Relaxed point defects in MgBe2S3 (Cc)

Each is one defect in a periodic cell, named by the atoms that it adds and removes. Nearby atoms may have rearranged, and its site needn't be the most stable one. Unless it was free, the lattice is the bulk crystal's, which may come from another functional.

S in place of one Be atom (Be15Mg8S25, charge +2), loosely relaxed in r2SCAN:
48
Lattice="-5.0787 5.4885 5.8917 -5.0787 -5.4885 5.8917 7.4506 5.4885 5.8854" pbc="T T T"
Mg -0.976 -1 2.921
S 0.919 2.482 3.316
S -2.083 1.084 3.448
Be -2.018 4.472 5.738
Mg -2.091 0.913 5.8
S 1.208 2.595 5.846
Mg -5.006 -4.521 5.903
Be -5.043 -0.933 5.853
Be 4.435 4.642 5.865
S -3.027 -1.194 6.433
S 0.099 4.285 6.464
S -3.08 2.914 6.621
S 0.283 0.84 6.667
S 3.482 2.977 6.851
Be -6.185 -2.702 8.641
Be -2.864 6.317 8.719
Mg -2.893 -0.962 8.795
Be -6.015 0.881 8.788
Be -2.942 2.776 8.763
Be 3.366 6.388 8.785
Be 0.25 0.928 8.973
Be 3.412 2.812 8.953
Mg 0.233 4.515 8.979
S -4.016 1.08 9.383
S 2.26 1.109 9.396
S -0.901 6.618 9.389
S -6.892 -0.929 9.557
S -0.621 -0.896 9.618
S -7.127 2.493 9.622
S -0.949 2.52 9.566
S -3.749 4.574 9.559
S 2.529 4.602 9.619
S 2.213 7.993 9.572
Be -3.769 4.47 11.643
Mg -3.819 1.041 11.738
Be -6.975 2.638 11.727
Be -0.782 2.661 11.709
Be 2.361 8.132 11.712
Mg -0.679 6.427 11.778
S -1.838 4.378 12.318
S 1.338 9.86 12.317
S 1.208 2.94 12.429
S -7.746 0.804 12.496
S -1.587 0.877 12.541
S -4.993 2.992 12.54
S 1.582 6.347 12.548
Be -4.84 2.814 14.704
Mg -1.753 4.499 14.714

S in place of one Be atom (Be15Mg8S25, charge +4), loosely relaxed in r2SCAN:
48
Lattice="-5.0787 5.4885 5.8917 -5.0787 -5.4885 5.8917 7.4506 5.4885 5.8854" pbc="T T T"
Mg -0.986 -0.972 3.114
S -2.105 1.109 3.501
S 0.937 2.547 3.644
S 1.044 2.578 5.749
Be 4.328 4.958 5.659
Be -2.103 4.488 5.762
Mg -2.323 0.892 5.854
S 0.02 4.269 6.404
S -3.102 -1.274 6.549
S 0.131 0.84 6.541
S -3.205 2.967 6.638
S 4.113 3.209 6.788
Be -6.277 -2.661 8.724
Be -6.007 0.874 8.823
Be 0.256 1.055 8.817
Be -2.959 2.799 8.771
Be -2.81 6.26 8.784
Be 3.356 6.426 8.805
Mg -2.842 -0.878 8.87
Be 3.562 2.906 8.949
Mg 0.276 4.527 8.94
S 2.297 1.219 9.189
S -4.02 1.109 9.401
S -0.872 6.636 9.368
S -0.538 -0.782 9.533
S -0.951 2.576 9.543
S -6.939 -0.895 9.588
S -3.75 4.591 9.581
S 2.567 4.612 9.61
S 2.201 8.024 9.604
S -7.091 2.478 9.731
Mg 2.499 1.182 11.577
Mg -3.883 1.075 11.749
Be -0.822 2.733 11.693
Be -3.804 4.479 11.651
Mg -0.64 6.405 11.736
Be 2.317 7.986 11.711
Be -6.993 2.619 11.818
Be 2.383 4.492 11.763
S -1.873 4.437 12.302
S -1.645 0.987 12.547
S 1.171 2.91 12.493
S 0.983 9.499 12.507
S -7.859 0.805 12.568
S -5.023 3.021 12.573
S 1.587 6.255 12.577
Be -4.823 2.84 14.699
Mg -1.772 4.518 14.681

S in place of one Be atom (Be15Mg8S25, charge -2), loosely relaxed in r2SCAN:
48
Lattice="-5.0787 5.4885 5.8917 -5.0787 -5.4885 5.8917 7.4506 5.4885 5.8854" pbc="T T T"
Mg -0.95 -0.873 3.005
S -2.194 1.152 3.566
S 1.733 2.28 4.13
Be -5.04 -0.86 5.861
Be -5.055 2.728 5.925
Be -1.842 4.58 5.896
Mg -1.831 1.026 5.956
Be 4.426 4.532 5.981
Mg -4.966 -4.327 6.164
S 0.1 4.239 6.32
S -2.977 -1.071 6.417
S -3.071 2.959 6.68
S 0.338 0.755 6.815
S 3.419 2.948 6.82
S -4.636 -2.935 8.445
Mg 0.369 4.237 8.643
Be -6.549 -2.548 8.664
Be -6.006 0.913 8.837
Be -2.972 2.744 8.818
Be 3.312 6.393 8.837
Mg -2.885 -1.116 8.856
Be 0.237 0.812 8.866
Be 3.464 2.809 8.868
Be -2.554 6.22 8.905
Be 0.25 8.219 8.875
S -3.997 1.003 9.417
S -0.567 6.342 9.427
S -7.061 -0.792 9.618
S 2.239 1.209 9.591
S -0.986 2.461 9.57
S 2.546 4.588 9.63
S -0.587 -0.975 9.716
S -7.065 2.561 9.678
S -3.738 4.537 9.659
S 2.239 8.048 9.651
Be -0.936 2.677 11.677
Mg -3.951 0.824 11.82
Be -6.946 2.669 11.819
Mg -0.744 6.442 11.82
Be -3.919 4.56 11.852
S 0.997 3.092 12.37
S -1.92 4.386 12.393
S 1.39 9.98 12.4
S -7.705 0.852 12.619
S -1.639 0.873 12.58
S -4.973 2.869 12.612
S 1.568 6.412 12.589
Mg -1.895 4.633 14.775

S in place of one Be atom (Be15Mg8S25, charge -4), loosely relaxed in r2SCAN:
48
Lattice="-5.0787 5.4885 5.8917 -5.0787 -5.4885 5.8917 7.4506 5.4885 5.8854" pbc="T T T"
Mg -1.089 -1.137 2.654
S 0.757 2.22 2.782
S -2.138 0.986 3.417
S 1.959 3.747 5.144
Be 3.712 4.514 5.711
Mg -1.768 0.899 5.791
Be -5.027 -0.818 5.885
Mg 2.745 1.606 5.887
Be -4.993 2.646 5.878
Be -1.852 4.465 5.936
Mg -4.928 -4.249 6.159
S -2.941 -1.14 6.405
S -2.979 2.785 6.615
S 0.454 0.775 6.656
S -0.2 4.425 7.027
S 4.207 3.065 7.094
Be -6.252 -2.773 8.584
Be -2.924 6.231 8.627
Mg -2.916 -1.171 8.82
Be -5.966 0.856 8.755
Be 0.352 0.929 8.799
Be -2.941 2.721 8.775
Be 3.303 6.374 8.782
Be 3.501 2.865 8.958
Mg 0.037 4.666 9.302
S -3.993 1.035 9.361
S -0.487 -0.825 9.529
S 2.328 1.22 9.484
S -6.845 -0.993 9.613
S -0.97 2.479 9.622
S -3.827 4.477 9.575
S 2.467 4.621 9.646
S -1.114 6.756 9.636
S 2.23 7.993 9.581
S -7.015 2.458 9.778
Be -0.935 2.726 11.708
Mg -3.945 0.507 11.757
Be -6.863 2.585 11.832
Be -3.892 4.414 11.799
S 1.737 10.014 12.161
S -7.717 0.785 12.431
S 1.033 3.084 12.365
S -1.905 4.491 12.359
S 1.565 6.377 12.536
S -1.677 0.954 12.567
S -4.913 2.75 12.596
Be -4.898 2.801 14.754
Mg -1.739 4.577 14.796

S in place of one Be atom (Be15Mg8S25, charge +1, atomic moments summing to 0.7 μB), loosely relaxed in r2SCAN:
48
Lattice="-5.0787 5.4885 5.8917 -5.0787 -5.4885 5.8917 7.4506 5.4885 5.8854" pbc="T T T"
Mg -0.962 -0.992 2.889
S 0.958 2.454 3.284
S -2.075 1.088 3.425
Be -2.004 4.471 5.738
Mg -4.962 -4.428 5.845
Mg -2.153 0.898 5.77
Be 4.509 4.663 5.88
S 1.07 2.539 6.157
S -3.037 -1.212 6.417
S -0.002 4.303 6.542
S -3.087 2.91 6.624
S 0.109 0.742 6.75
S 3.612 3.047 6.805
Be -6.107 -2.717 8.633
Be -2.884 6.333 8.706
Mg -2.881 -1.026 8.805
Be -5.999 0.87 8.783
Be -2.942 2.763 8.781
Be 3.374 6.403 8.767
Be 0.225 0.892 8.936
Be 3.454 2.842 8.858
Mg 0.22 4.514 9.002
S 2.263 1.146 9.332
S -3.999 1.043 9.381
S -0.904 6.61 9.394
S -6.876 -0.943 9.545
S -0.606 -0.912 9.639
S -7.099 2.494 9.615
S -0.955 2.51 9.582
S -3.754 4.562 9.573
S 2.537 4.612 9.592
S 2.224 8.007 9.57
Mg -3.835 0.95 11.746
Be -6.963 2.621 11.718
Be -0.808 2.688 11.71
Be -3.813 4.462 11.667
Be 2.405 4.561 11.716
Be 2.371 8.163 11.715
Mg -0.698 6.474 11.78
S -1.864 4.415 12.322
S 1.431 9.951 12.284
S 1.184 2.968 12.41
S -7.741 0.791 12.477
S -1.585 0.898 12.532
S -4.982 2.933 12.544
S 1.584 6.359 12.534
Be -4.842 2.799 14.713
Mg -1.744 4.523 14.717

S in place of one Be atom (Be15Mg8S25, charge +3, atomic moments summing to 0.7 μB), loosely relaxed in r2SCAN:
48
Lattice="-5.0787 5.4885 5.8917 -5.0787 -5.4885 5.8917 7.4506 5.4885 5.8854" pbc="T T T"
Mg -0.988 -0.971 3.126
S 0.972 2.514 3.293
S -2.098 1.118 3.465
Mg -4.922 -4.289 5.741
Be -2.049 4.475 5.749
Be 4.295 4.946 5.674
Mg -2.21 0.955 5.826
S 1.073 2.602 6.015
S -3.059 -1.205 6.431
S -0.01 4.292 6.529
S -3.207 2.97 6.636
S 0.143 0.865 6.691
S 4.093 3.21 6.804
Be -6.143 -2.697 8.671
Be -2.883 6.339 8.743
Mg -2.883 -0.929 8.796
Be -5.997 0.847 8.815
Be -2.97 2.804 8.787
Be 3.357 6.427 8.801
Be 0.24 1.014 8.868
Be 3.542 2.88 8.958
Mg 0.226 4.556 8.982
S 2.296 1.183 9.252
S -4.012 1.092 9.395
S -0.914 6.655 9.389
S -6.887 -0.936 9.573
S -0.586 -0.804 9.558
S -0.964 2.571 9.564
S -3.756 4.603 9.594
S 2.546 4.609 9.576
S 2.193 8.026 9.605
S -7.086 2.462 9.704
Be -0.84 2.743 11.686
Be -3.822 4.502 11.677
Be 2.395 4.507 11.719
Mg -0.678 6.42 11.744
Be 2.313 7.984 11.713
Mg -3.921 1.015 11.755
Be -6.981 2.626 11.792
S -1.885 4.442 12.329
S 1.154 2.934 12.436
S -7.813 0.789 12.521
S -1.665 0.996 12.546
S 0.973 9.5 12.513
S -5.015 3.003 12.571
S 1.569 6.251 12.56
Be -4.848 2.833 14.711
Mg -1.731 4.509 14.712

S in place of one Be atom (Be15Mg8S25, charge -1, atomic moments summing to 0.7 μB), loosely relaxed in r2SCAN:
48
Lattice="-5.0787 5.4885 5.8917 -5.0787 -5.4885 5.8917 7.4506 5.4885 5.8854" pbc="T T T"
S 0.489 2.452 2.716
Mg -0.951 -0.886 2.976
S -2.154 1.169 3.549
S 1.678 2.241 4.309
Be -5.053 -0.861 5.87
Mg -1.901 0.982 5.948
Be -5.053 2.718 5.908
Be -1.847 4.574 5.905
Be 4.427 4.543 5.963
Mg -4.969 -4.385 6.061
S 0.099 4.26 6.33
S -3.027 -1.122 6.5
S 0.332 0.745 6.719
S -3.068 2.95 6.668
S 3.419 2.957 6.802
Be -6.536 -2.481 8.664
Mg 0.376 4.278 8.655
Be -6.018 0.948 8.841
Be 0.243 0.856 8.826
Be -2.949 2.743 8.797
Be 3.328 6.408 8.815
Mg -2.923 -1.048 8.934
Be 3.46 2.83 8.854
Be -2.577 6.173 8.929
Be 0.252 8.228 8.857
S -4.015 1.045 9.439
S -0.599 6.378 9.424
S 2.231 1.205 9.52
S -7.057 -0.765 9.622
S -0.962 2.471 9.557
S -3.734 4.519 9.646
S 2.563 4.604 9.638
S 2.239 8.046 9.635
S -0.61 -0.967 9.68
S -7.088 2.581 9.692
Be -0.893 2.666 11.679
Mg -3.945 0.845 11.84
Be -6.96 2.656 11.833
Be -3.893 4.518 11.813
Mg -0.72 6.446 11.826
S 1.061 3.055 12.406
S -1.894 4.376 12.365
S 1.385 9.964 12.374
S -7.728 0.847 12.634
S -1.622 0.875 12.568
S -4.981 2.883 12.607
S 1.575 6.412 12.595
Mg -1.886 4.619 14.748

S in place of one Be atom (Be15Mg8S25, charge -3, atomic moments summing to 0.7 μB), loosely relaxed in r2SCAN:
48
Lattice="-5.0787 5.4885 5.8917 -5.0787 -5.4885 5.8917 7.4506 5.4885 5.8854" pbc="T T T"
Mg -1.082 -1.133 2.689
S 0.788 2.216 2.835
S -2.135 0.994 3.422
S 1.836 3.75 5.271
Mg -1.784 0.868 5.798
Be -1.831 4.448 5.821
Be 3.678 4.521 5.794
Be -5.027 -0.825 5.881
Mg 2.763 1.511 5.905
Be -4.987 2.655 5.881
Mg -4.897 -4.287 6.139
S -2.961 -1.159 6.42
S -2.935 2.809 6.599
S 0.438 0.78 6.69
S -0.043 4.483 6.829
S 4.186 3.014 7.085
Be -6.233 -2.79 8.57
Be -2.93 6.203 8.642
Be -5.973 0.873 8.733
Mg -3.011 -1.157 8.841
Be 0.307 0.899 8.833
Be -2.932 2.746 8.751
Be 3.307 6.39 8.79
Be 0.154 8.285 8.913
Be 3.492 2.831 8.959
Mg 0.116 4.646 9.209
S -3.988 1.06 9.339
S 2.302 1.182 9.495
S -6.83 -0.99 9.573
S -0.613 -0.859 9.605
S -0.954 2.511 9.582
S -3.832 4.474 9.591
S 2.495 4.613 9.631
S -1.099 6.699 9.617
S 2.213 8.003 9.586
S -7.029 2.447 9.782
Mg -3.909 0.788 11.724
Be -0.893 2.743 11.687
Be -6.89 2.585 11.841
Be -3.894 4.436 11.814
S 1.716 10.001 12.189
S 1.067 3.061 12.361
S -1.9 4.472 12.356
S -7.674 0.735 12.456
S 1.576 6.38 12.524
S -1.658 0.968 12.564
S -4.954 2.819 12.637
Mg -1.737 4.565 14.783

Mg in place of one S atom (Be16Mg9S23, charge +2), relaxed in r2SCAN:
48
Lattice="-5.0787 5.4885 5.8917 -5.0787 -5.4885 5.8917 7.4506 5.4885 5.8854" pbc="T T T"
Mg -1 -1.015 2.837
S -1.956 1.165 3.537
Mg 0.463 1.637 4.11
Be -1.885 4.528 5.802
Be 4.385 4.639 5.809
Mg -5.048 -4.483 5.863
Be -5.027 -0.863 5.851
Mg -2.064 0.891 6.021
Be 1.329 2.829 6.308
S 0.135 4.442 6.432
S -3.083 -1.204 6.555
S 0.363 0.967 6.573
S -3.07 2.975 6.609
S 3.301 3.005 6.697
Be -6.464 -2.522 8.528
Be -2.569 6.134 8.567
Be -2.919 2.742 8.72
Be -5.975 0.959 8.762
Be 3.392 2.852 8.841
Be 3.348 6.442 8.757
Be 0.18 0.943 8.876
Mg 0.296 4.557 8.854
Mg -3.108 -1.278 9.004
S -3.981 1.065 9.35
S 2.207 1.183 9.366
S -0.818 6.651 9.376
S -0.947 2.589 9.532
S 2.247 8.059 9.546
S -0.701 -0.874 9.565
S -6.893 -0.842 9.558
S -7.152 2.541 9.599
S -3.757 4.69 9.554
S 2.589 4.661 9.607
Mg -3.838 1.054 11.734
Be -6.992 2.703 11.727
Be -0.815 2.706 11.677
Be -3.816 4.595 11.74
Be 2.373 8.186 11.687
Mg -0.72 6.478 11.773
S -1.848 4.417 12.314
S 1.306 9.902 12.258
S 1.194 2.997 12.401
S -7.801 0.862 12.455
S -1.562 0.921 12.54
S -4.997 3.024 12.495
S 1.563 6.413 12.521
Be -4.839 2.891 14.641
Mg -1.779 4.604 14.707

Mg in place of one S atom (Be16Mg9S23, charge +4), loosely relaxed in r2SCAN:
48
Lattice="-5.0787 5.4885 5.8917 -5.0787 -5.4885 5.8917 7.4506 5.4885 5.8854" pbc="T T T"
Mg -0.874 -0.906 3.076
S -2.021 1.158 3.516
S 1.051 2.581 3.69
Mg -3.981 -2.7 5.243
Mg -1.58 1.586 5.78
Be -1.954 4.626 5.837
Be 1.175 2.703 5.867
Be 4.35 4.59 5.884
S 0.059 4.424 6.419
S 3.125 3.02 6.602
S 0.444 0.881 6.717
S -3.134 3.075 6.676
Be 3.231 2.832 8.617
Be -6.006 -2.619 8.836
Be -5.974 0.858 8.836
Be 0.256 0.962 8.834
Be -2.896 2.877 8.81
Mg 0.169 4.553 8.798
Be 3.441 6.532 8.821
Be -2.851 6.463 8.865
Mg -2.835 -0.887 9.2
S -3.995 1.169 9.395
S -0.855 6.647 9.389
S 2.306 1.165 9.486
S -6.88 -0.86 9.613
S -0.52 -0.85 9.644
S -0.893 2.551 9.583
S -3.674 4.664 9.624
S 2.238 8.047 9.615
S -7.122 2.584 9.668
S 2.562 4.648 9.695
Be -6.528 2.183 11.631
Be 1.751 4.747 11.605
Be -0.826 2.674 11.685
Be -3.774 4.608 11.723
Be 2.372 8.151 11.726
Mg -3.79 1.012 11.818
Mg -0.827 6.514 11.771
Mg 2.088 0.64 11.86
S -1.793 4.379 12.349
S 1.38 2.956 12.526
S 1.158 9.647 12.518
S -1.524 0.909 12.587
S -7.952 1.009 12.55
S -4.979 3.013 12.568
S 1.493 6.416 12.598
Be -4.829 2.825 14.739
Mg -1.705 4.526 14.719

Mg in place of one S atom (Be16Mg9S23, charge -2), relaxed in r2SCAN:
48
Lattice="-5.0787 5.4885 5.8917 -5.0787 -5.4885 5.8917 7.4506 5.4885 5.8854" pbc="T T T"
Mg -0.959 -0.986 2.967
S -1.993 1.096 3.647
S 1.134 2.638 3.633
Be 1.264 2.697 5.845
Mg -4.926 -4.43 5.917
Be -1.823 4.421 5.935
Be 4.365 4.588 5.919
Mg -3.776 -1.451 6.042
Mg -2.015 0.82 6.136
S 0.176 4.34 6.545
S 0.386 0.921 6.634
S 3.279 2.874 6.623
S -3.073 2.913 6.666
S -2.695 6.14 6.665
Mg -2.76 -0.8 8.546
Be -5.976 0.869 8.825
Be 0.26 0.926 8.785
Be 3.414 2.748 8.766
Be -2.963 2.791 8.798
Be -2.877 6.427 8.759
Be 3.473 6.395 8.8
Be -5.985 -2.687 8.89
Mg 0.239 4.554 9.007
S -0.901 6.693 9.315
S 2.269 1.119 9.415
S -4.021 1.11 9.486
S -0.968 2.506 9.512
S -0.576 -0.859 9.629
S -7.12 2.456 9.563
S -3.744 4.624 9.619
S 2.234 7.992 9.606
S -6.852 -0.93 9.661
S 2.667 4.574 9.653
Be -0.441 3.506 11.332
Be 1.285 4.712 11.364
Be -7.118 2.416 11.723
Mg -0.76 6.31 11.672
Be -3.922 4.575 11.754
Be 2.376 8.179 11.755
Mg -3.828 0.973 11.869
S 1.336 9.923 12.349
S -1.965 4.357 12.429
S -5.082 2.961 12.518
S -1.578 0.808 12.632
S 1.319 2.983 12.612
S 1.502 6.417 12.576
Be -4.879 2.871 14.653
Mg -1.7 4.5 14.787

Mg in place of one S atom (Be16Mg9S23, charge -4), loosely relaxed in r2SCAN:
48
Lattice="-5.0787 5.4885 5.8917 -5.0787 -5.4885 5.8917 7.4506 5.4885 5.8854" pbc="T T T"
Mg -0.729 -0.762 3.178
S -2.151 1.349 3.316
Mg 0.593 1.64 3.891
Mg -1.624 0.674 5.688
Be -1.799 4.448 5.669
Be 4.43 4.599 5.923
Be 1.375 2.665 6.038
S -2.933 2.74 6.424
S 0.182 4.386 6.404
S -3.099 -1.194 6.51
Mg -4.887 -4.273 6.689
S 3.308 2.996 6.84
S 0.439 0.998 7.04
Be -6.107 -2.36 8.525
Be -2.762 6.027 8.462
Be -2.773 2.534 8.58
Be -6.022 0.993 8.743
Be 3.32 6.56 8.731
Mg 0.237 4.487 8.785
Be 3.404 2.843 8.95
Mg -3.528 -1.499 8.98
Be 0.353 0.904 9.098
S -3.995 0.955 9.285
S -3.452 4.268 9.314
S -0.839 6.572 9.295
S -7.016 -0.747 9.464
S -0.883 2.501 9.594
S -7.084 2.659 9.576
S 2.534 4.72 9.587
S 2.156 8.145 9.558
S -0.75 -0.915 9.698
S 2.326 1.215 9.78
Be -4.32 4.844 11.493
Mg -3.95 1.043 11.679
Be -6.993 2.671 11.699
Be -0.904 2.816 11.683
Be 2.384 4.664 11.713
Mg -0.894 6.513 11.676
Be 2.405 8.251 11.73
S -7.613 0.734 12.318
S 1.067 3.14 12.332
S -2.027 4.486 12.287
S 1.367 9.96 12.447
S -1.671 0.959 12.496
S -5.042 3.04 12.506
S 1.478 6.476 12.477
Be -4.941 2.874 14.69
Mg -1.87 4.709 14.68

Mg in place of one S atom (Be16Mg9S23, charge +3, atomic moments summing to 0.3 μB), relaxed in r2SCAN:
48
Lattice="-5.0787 5.4885 5.8917 -5.0787 -5.4885 5.8917 7.4506 5.4885 5.8854" pbc="T T T"
Mg -1.004 -1.042 2.819
S -1.924 1.163 3.521
Mg 0.435 1.568 4.161
Be -1.883 4.498 5.784
Be 4.389 4.641 5.827
Mg -2.088 0.88 5.997
S 0.152 4.415 6.41
Be 1.331 2.805 6.496
S -3.097 -1.226 6.557
S 0.357 0.958 6.57
S -3.07 2.967 6.601
S 3.312 2.996 6.705
Be -6.602 -2.52 8.468
Be -2.496 5.997 8.503
Be -2.907 2.754 8.698
Be 3.328 6.441 8.744
Be -5.996 0.965 8.75
Mg -2.998 -1.033 8.946
Be 0.194 0.966 8.903
Be 3.401 2.86 8.853
Mg 0.302 4.592 8.863
S -4.009 1.134 9.377
S 2.211 1.199 9.366
S -0.86 6.68 9.387
S -6.876 -0.857 9.544
S -0.949 2.61 9.517
S 2.244 8.053 9.541
S -0.663 -0.857 9.58
S -7.158 2.534 9.607
S -3.768 4.719 9.555
S 2.592 4.667 9.609
Mg 2.398 0.989 11.744
Be -6.978 2.689 11.73
Be -0.824 2.703 11.66
Be 2.406 4.627 11.734
Be 2.368 8.178 11.679
Mg -3.836 1.058 11.766
Be -3.805 4.579 11.756
Mg -0.718 6.463 11.786
S -1.848 4.406 12.319
S 1.308 9.889 12.25
S -7.795 0.84 12.434
S 1.187 2.987 12.379
S -1.556 0.919 12.538
S -5.002 3.026 12.504
S 1.567 6.409 12.521
Be -4.832 2.893 14.634
Mg -1.793 4.612 14.715

Mg in place of one S atom (Be16Mg9S23, charge +1, atomic moments summing to 0.4 μB), relaxed in r2SCAN:
48
Lattice="-5.0787 5.4885 5.8917 -5.0787 -5.4885 5.8917 7.4506 5.4885 5.8854" pbc="T T T"
Mg -1 -1.006 2.849
S -1.991 1.134 3.551
Mg 0.517 1.673 4.085
Be -1.84 4.505 5.778
Be 4.398 4.643 5.823
Mg -5.034 -4.453 5.888
Be -5.033 -0.868 5.866
Mg -2.033 0.854 6.037
Be 1.383 2.929 6.063
S 0.122 4.475 6.507
S -3.1 -1.222 6.61
S 0.379 0.996 6.58
S -3.058 2.95 6.6
S 3.319 3.043 6.738
Be -6.323 -2.61 8.499
Be -2.663 6.155 8.501
Be -2.926 2.742 8.727
Be -5.972 0.936 8.772
Be 0.205 0.947 8.827
Be 3.385 2.858 8.848
Be 3.362 6.441 8.782
Mg 0.258 4.585 8.893
Mg -3.134 -1.354 9.115
S -3.978 1.05 9.356
S 2.23 1.166 9.373
S -0.907 6.683 9.377
S -6.835 -0.903 9.532
S -0.951 2.582 9.529
S -3.762 4.658 9.549
S 2.229 8.059 9.549
S -0.698 -0.855 9.572
S -7.147 2.54 9.604
S 2.567 4.664 9.628
Mg -3.861 1.047 11.745
Be -7.004 2.699 11.735
Be -0.836 2.711 11.662
Be 2.379 8.188 11.693
Be -3.836 4.624 11.753
Mg -0.761 6.518 11.777
S -1.859 4.429 12.314
S 1.329 9.919 12.267
S -7.78 0.822 12.385
S 1.156 3.001 12.361
S -1.575 0.929 12.546
S -5.008 3.031 12.502
S 1.541 6.418 12.522
Be -4.872 2.898 14.652
Mg -1.734 4.585 14.714

Mg in place of one S atom (Be16Mg9S23, charge -1, atomic moments summing to 0.4 μB), loosely relaxed in r2SCAN:
48
Lattice="-5.0787 5.4885 5.8917 -5.0787 -5.4885 5.8917 7.4506 5.4885 5.8854" pbc="T T T"
Mg -0.955 -0.972 2.994
S -1.995 1.112 3.64
S 1.124 2.644 3.668
Mg -5.091 -4.593 5.917
Be 1.229 2.704 5.872
Be -1.864 4.511 5.919
Be 4.337 4.553 5.926
Mg -3.791 -1.413 6.038
Mg -1.988 0.858 6.101
S 0.141 4.373 6.54
S 0.374 0.901 6.646
S 3.244 2.86 6.638
S -3.077 2.944 6.652
Mg -2.764 -0.828 8.623
Be -5.982 0.864 8.834
Be 0.259 0.921 8.792
Be 3.388 2.743 8.765
Be -2.955 2.812 8.787
Be 3.476 6.399 8.788
Be -2.886 6.455 8.773
Be -5.976 -2.67 8.905
Mg 0.226 4.557 8.996
S -0.907 6.694 9.312
S 2.264 1.107 9.426
S -4.014 1.118 9.456
S -0.968 2.5 9.499
S -0.564 -0.87 9.63
S -7.136 2.482 9.595
S -3.734 4.639 9.607
S 2.67 4.574 9.65
S 2.237 7.981 9.602
S -6.863 -0.908 9.654
Be -0.441 3.488 11.315
Be 1.278 4.691 11.339
Be -6.943 2.472 11.729
Be -3.89 4.586 11.739
Mg -0.75 6.315 11.671
Be 2.382 8.141 11.743
Mg -3.778 0.951 11.845
S -1.944 4.358 12.42
S 1.284 9.813 12.385
S -7.855 0.792 12.537
S -5.02 2.947 12.515
S -1.54 0.806 12.621
S 1.417 2.96 12.608
S 1.538 6.375 12.573
Be -4.862 2.855 14.666
Mg -1.707 4.493 14.774

Mg in place of one S atom (Be16Mg9S23, charge -3, atomic moments summing to 0.2 μB), loosely relaxed in r2SCAN:
48
Lattice="-5.0787 5.4885 5.8917 -5.0787 -5.4885 5.8917 7.4506 5.4885 5.8854" pbc="T T T"
Mg -1.061 -0.965 3.182
S -2.022 1.222 3.549
S 1.122 2.618 3.672
Mg -4.905 -4.41 5.949
Be -5.056 2.715 5.901
Be 1.262 2.678 5.858
Be -1.816 4.389 5.943
Be 4.393 4.58 5.95
Mg -3.708 -1.418 6.046
Mg -1.969 0.703 6.016
S 0.182 4.335 6.547
S 3.284 2.853 6.624
S 0.389 0.921 6.66
S -3.033 2.852 6.651
S -2.667 6.132 6.653
Mg -2.794 -0.801 8.556
Be -2.884 6.43 8.747
Be -5.977 -2.641 8.847
Be -5.974 0.841 8.796
Be 0.243 0.914 8.808
Be 3.407 2.713 8.765
Be -2.961 2.791 8.782
Be 3.457 6.431 8.781
Mg 0.247 4.558 9.006
S -0.906 6.694 9.31
S 2.249 1.1 9.439
S -4.034 1.131 9.506
S -7.153 2.367 9.507
S -0.966 2.511 9.518
S -3.753 4.623 9.601
S 2.674 4.577 9.628
S 2.217 8.019 9.62
S -6.834 -0.926 9.663
S -0.588 -0.864 9.667
Be -0.426 3.522 11.339
Be 1.325 4.717 11.332
Be -7.117 2.434 11.661
Be -3.955 4.586 11.736
Mg -0.732 6.298 11.665
Mg -3.853 0.986 11.88
S -1.97 4.363 12.42
S -5.087 2.972 12.53
S 1.35 9.932 12.461
S -1.603 0.798 12.618
S 1.299 3.01 12.571
S 1.532 6.415 12.551
Be -4.892 2.882 14.662
Mg -1.682 4.504 14.778

Mg in place of one S atom (Be16Mg9S23, charge -5, atomic moments summing to 0.3 μB), loosely relaxed in r2SCAN:
48
Lattice="-5.0787 5.4885 5.8917 -5.0787 -5.4885 5.8917 7.4506 5.4885 5.8854" pbc="T T T"
Mg -0.743 -0.688 3.21
S -2.282 1.321 3.3
Mg 0.665 1.737 3.862
Mg -1.594 0.778 5.618
Be -1.801 4.461 5.676
Be 4.422 4.585 5.922
Be 1.322 2.621 6.047
S -2.95 2.774 6.444
S 0.173 4.374 6.402
S -3.08 -1.13 6.453
Mg -4.864 -4.275 6.797
S 3.295 2.989 6.835
S 0.423 0.966 7.064
Be -2.711 6.095 8.494
Be -6.141 -2.449 8.56
Be -2.789 2.567 8.613
Be -6.014 0.978 8.737
Be 3.236 6.525 8.711
Mg 0.234 4.444 8.774
Mg -3.396 -1.487 8.919
Be 3.408 2.822 8.942
Be 0.376 0.873 9.1
S -3.986 0.967 9.282
S -3.452 4.31 9.337
S -0.766 6.548 9.301
S -6.983 -0.768 9.476
S -0.879 2.47 9.605
S -7.073 2.651 9.55
S 2.503 4.674 9.583
S 2.147 8.145 9.561
S -0.733 -0.916 9.696
S 2.348 1.195 9.785
Be -4.486 4.893 11.41
Mg -3.978 1.033 11.673
Be -6.986 2.711 11.678
Be -0.87 2.798 11.695
Be 2.384 4.653 11.712
Mg -0.921 6.504 11.67
Be 2.389 8.257 11.745
S -7.604 0.761 12.328
S 1.095 3.109 12.338
S -1.959 4.455 12.321
S -1.703 0.938 12.475
S -5.044 3.043 12.502
S 1.468 6.47 12.47
S 1.352 9.96 12.466
Be -4.923 2.87 14.688
Mg -1.832 4.691 14.691
